Relaxed structures from a DFT study of the gas-phase ligand exchange WCl5 + AlH3 → WHCl4 + AlH2Cl

They can include metastable forms and fragments. Learned potentials proposed many of the starting structures.

A free molecule (5 Cl and 1 W atoms, doublet), relaxed in ωB97X-D3(BJ):
6
pbc="F F F"
W 0.017 -0.035 -0.017
Cl 1.641 1.247 -1.015
Cl 0.744 0.654 1.982
Cl -1.657 -1.205 1.034
Cl -1.54 1.22 -1.017
Cl 0.796 -1.881 -0.968

A free molecule (4 Cl, 1 H and 1 W atoms, doublet), relaxed in ωB97X-D3(BJ):
6
pbc="F F F"
W -0.066 -0.067 0.007
Cl -0.723 1.048 -1.828
Cl -0.873 1.539 1.402
Cl -1.267 -1.824 0.62
Cl 1.649 -1.074 -1.1
H 1.281 0.377 0.9

The products' complex (1 Al, 5 Cl, 3 H and 1 W atoms, doublet), relaxed in ωB97X-V:
10
pbc="F F F"
W 0.809 0.945 -0.019
Cl 0.269 3.079 -0.405
Cl 1.091 -1.571 0.52
Cl 1.216 0.278 -2.172
Cl -2.372 -1.566 1.406
Cl 2.33 1.299 1.611
Al -1.009 -1.428 -0.176
H -1.28 -2.057 -1.581
H -0.801 0.333 -0.446
H -0.253 0.688 1.26

An intermediate (1 Al, 5 Cl, 3 H and 1 W atoms, doublet), relaxed in ωB97X-D3(BJ):
10
pbc="F F F"
W 0.623 -0.162 0.956
Cl 1.586 1.705 0.146
Cl 0.592 0.372 3.159
Cl -0.707 -1.978 1.018
Cl -1.536 1.079 0.512
Cl 2.543 -1.33 1.059
Al -1.016 0.267 -1.548
H -0.529 1.444 -2.473
H -1.996 -0.907 -1.919
H 0.44 -0.491 -0.91

An intermediate (1 Al, 5 Cl, 3 H and 1 W atoms, doublet), relaxed in ωB97X-V:
10
pbc="F F F"
W 0.477 0.153 1.027
Cl 1.476 1.79 2.261
Cl 0.665 -1.446 2.608
Cl -1.678 0.63 1.51
Cl 0.112 1.714 -0.948
Cl 2.278 -0.543 -0.146
Al -0.782 -0.242 -1.692
H -2.353 -0.151 -1.71
H -0.357 -1.008 -0.143
H 0.163 -0.896 -2.768
